Relaxed structures: Im-3m W(100) on Fm-3m NdSb(100)

2 cells of W(100) on 1 of NdSb(100), with [011] along [011]; the film is strained by +1.1% and +1.1% in the plane and −0.7% along its normal. The learned potential PET-MAD placed the film on the substrate, for up to three pairs of terminations. DFT then relaxed up to 6 Å on each side of the interface, with the rest of the substrate held and the rest of the film rigid, and the same atoms of each slab alone.

The interface (Nd4Sb4W16), relaxed in r2SCAN+rVV10:
24
Lattice="4.5158 0 0 0 4.5158 0 0 0 36" pbc="T T F"
Sb 4.513 0.017 6.562
Nd 2.258 2.276 6.717
Nd 0 0.011 9.877
Sb 2.254 2.27 9.893
Sb 0.003 0 13.078
Nd 2.262 2.258 13.065
Nd 0.015 4.493 16.264
Sb 2.272 2.235 16.768
W 0.015 2.234 18.583
W 2.273 4.492 18.583
W 0.016 4.491 20.04
W 2.273 2.233 20.07
W 0.016 2.232 21.664
W 2.274 4.49 21.664
W 2.274 2.232 23.206
W 0.016 4.49 23.202
W 0.016 2.232 24.803
W 2.274 4.49 24.803
W 2.275 2.232 26.33
W 0.017 4.49 26.33
W 0.019 2.233 27.976
W 2.277 4.491 27.976
W 2.282 2.232 29.343
W 0.024 4.49 29.343

The strained slab of Im-3m W(100) alone (W16), relaxed in r2SCAN+rVV10:
16
Lattice="4.5158 0 0 0 4.5158 0 0 0 24" pbc="T T F"
W 4.243 2.22 6.618
W 2.575 4.477 6.619
W 2.235 2.22 8.09
W 0.068 4.478 8.09
W 0.005 2.22 9.679
W 2.296 4.478 9.679
W 2.278 2.22 11.22
W 0.024 4.478 11.22
W 0.022 2.22 12.817
W 2.28 4.478 12.817
W 2.28 2.22 14.344
W 0.022 4.478 14.344
W 0.025 2.221 15.99
W 2.283 4.479 15.99
W 2.288 2.22 17.357
W 0.03 4.478 17.357
